Relaxed surfaces of LiGeSbTe3 (Imm2)

Miller indices refer to the conventional cell with roughly a = 4.3 Å, b = 6.1 Å, c = 12.9 Å. A slab's termination, or an adsorbate's site, needn't be the most stable one. Unless it was free, the lattice is the bulk crystal's, which may come from another functional.

A (010) slab (5 Ge, 5 Li, 5 Sb and 15 Te atoms), relaxed in r2SCAN:
30
Lattice="4.2865 0 0 0 13.092 0 0 0 26.3115" pbc="T T F"
Te 0 4.205 7.14
Sb 2.143 10.964 7.119
Te 0 12.996 7.117
Te 0 8.596 7.223
Ge 2.143 2.309 7.382
Li 2.143 6.734 7.507
Ge 0 8.821 9.976
Te 2.143 10.782 10.023
Li 0 0.056 10.121
Te 2.143 2.06 10.127
Sb 0 4.392 10.07
Te 2.143 6.465 10.284
Ge 2.143 2.295 13.156
Te 0 4.165 13.156
Li 2.143 6.628 13.156
Te 0 8.68 13.156
Sb 2.143 10.835 13.156
Te 0 12.971 13.156
Te 2.143 6.465 16.027
Li 0 0.056 16.19
Te 2.143 2.06 16.184
Sb 0 4.392 16.242
Ge 0 8.821 16.335
Te 2.143 10.782 16.289
Li 2.143 6.734 18.805
Ge 2.143 2.309 18.929
Te 0 8.596 19.088
Te 0 4.205 19.171
Sb 2.143 10.964 19.192
Te 0 12.996 19.194

A (103) slab (5 Ge, 5 Li, 5 Sb and 15 Te atoms), relaxed in r2SCAN with the first 6 atoms held:
30
Lattice="6.0157 0 0 -3.0079 9.1756 0 0 0 26.6689" pbc="T T F"
Li 3.008 0.112 13.258
Sb 0 3.222 13.309
Ge 3.008 6.226 13.256
Te 0 0.205 13.35
Te 3.008 3.327 13.413
Te 0 6.33 13.358
Te 3.008 3.25 7.124
Te 0 6.162 7.229
Te 0 0.139 7.304
Sb 3.008 0.457 7.398
Ge 0 3.378 7.434
Li 3.008 6.46 7.405
Ge 0 0.051 10.133
Te 3.008 0.187 10.234
Te 0 3.191 10.182
Li 3.008 3.246 10.183
Sb 0 6.204 10.174
Te 3.008 6.329 10.392
Te 0 3.338 16.318
Te 3.008 0.305 16.449
Te 3.008 6.371 16.398
Sb 0 0.269 16.541
Li 0 6.32 16.503
Ge 3.008 3.201 16.573
Ge 3.008 0.009 19.228
Sb 3.008 6.161 19.216
Li 0 3.205 19.288
Te 3.008 3.331 19.427
Te 0 0.345 19.456
Te 0 6.467 19.55

A (105) slab (5 Ge, 5 Li, 5 Sb and 15 Te atoms), relaxed in r2SCAN with the first 10 atoms held:
30
Lattice="6.0157 0 0 -3.0079 12.5573 0 0 0 24.8288" pbc="T T F"
Ge 0 2.235 10.861
Te 3.008 2.31 10.985
Li 3.008 5.203 11.609
Te 0 5.271 11.721
Sb 0 8.207 12.416
Te 3.008 8.284 12.542
Ge 3.008 11.134 13.096
Te 0 11.21 13.22
Li 3.008 1.545 13.843
Te 0 1.613 13.955
Te 3.083 0.069 7.263
Li 0.089 0.232 7.516
Te 0.013 3.056 8.147
Sb 3.087 2.96 8.223
Te 2.925 5.976 8.719
Ge 0.229 5.83 9.04
Te -0.002 8.908 9.466
Li 3.039 8.658 9.559
Sb 0.073 11.756 10.057
Te 3.003 11.955 10.244
Te 2.942 4.594 14.762
Sb 0.017 4.653 15.032
Ge 3.146 7.606 15.221
Te -0.116 7.571 15.487
Li 0.074 10.575 15.973
Te 3.027 10.465 16.109
Sb 0.144 0.739 16.627
Te 2.954 0.944 17.014
Ge 3.048 3.642 17.391
Te -0.18 3.902 17.737

A (011) slab (6 Ge, 6 Li, 6 Sb and 18 Te atoms), relaxed in r2SCAN with the first 18 atoms held:
36
Lattice="7.516 0 0 -2.4446 8.217 0 0 0 30.6789" pbc="T T F"
Te 3.638 3.318 11.755
Te 2.415 7.427 11.755
Li 2.472 0.735 12.606
Li 1.25 4.844 12.606
Te -0.232 2.167 13.609
Te -1.454 6.276 13.609
Ge 4.968 3.714 14.427
Ge 3.746 7.823 14.427
Te 3.562 1.06 15.394
Te 2.339 5.168 15.394
Sb 1.101 2.564 16.281
Sb -0.121 6.672 16.281
Te 6.045 4.035 17.221
Te 4.823 8.143 17.221
Li 4.88 1.452 18.073
Li 3.657 5.56 18.073
Te 2.176 2.883 19.076
Te 0.954 6.992 19.076
Li 4.668 8.094 7.754
Te 4.89 1.44 8.08
Te 3.594 5.565 8.101
Ge 1.562 7.221 9.126
Ge 2.54 3.184 9.256
Te -0.035 4.464 9.823
Te 1.194 0.351 9.872
Sb 6.271 1.95 10.586
Sb 4.96 6.002 10.753
Ge 1.185 0.339 19.845
Ge -0.41 4.279 20.111
Te 4.654 5.813 20.711
Te 5.963 1.774 20.811
Sb 3.666 3.237 21.529
Sb 1.704 7.167 21.926
Te 1.977 0.595 22.646
Te 0.716 4.658 22.73
Li -1.432 6.298 22.933
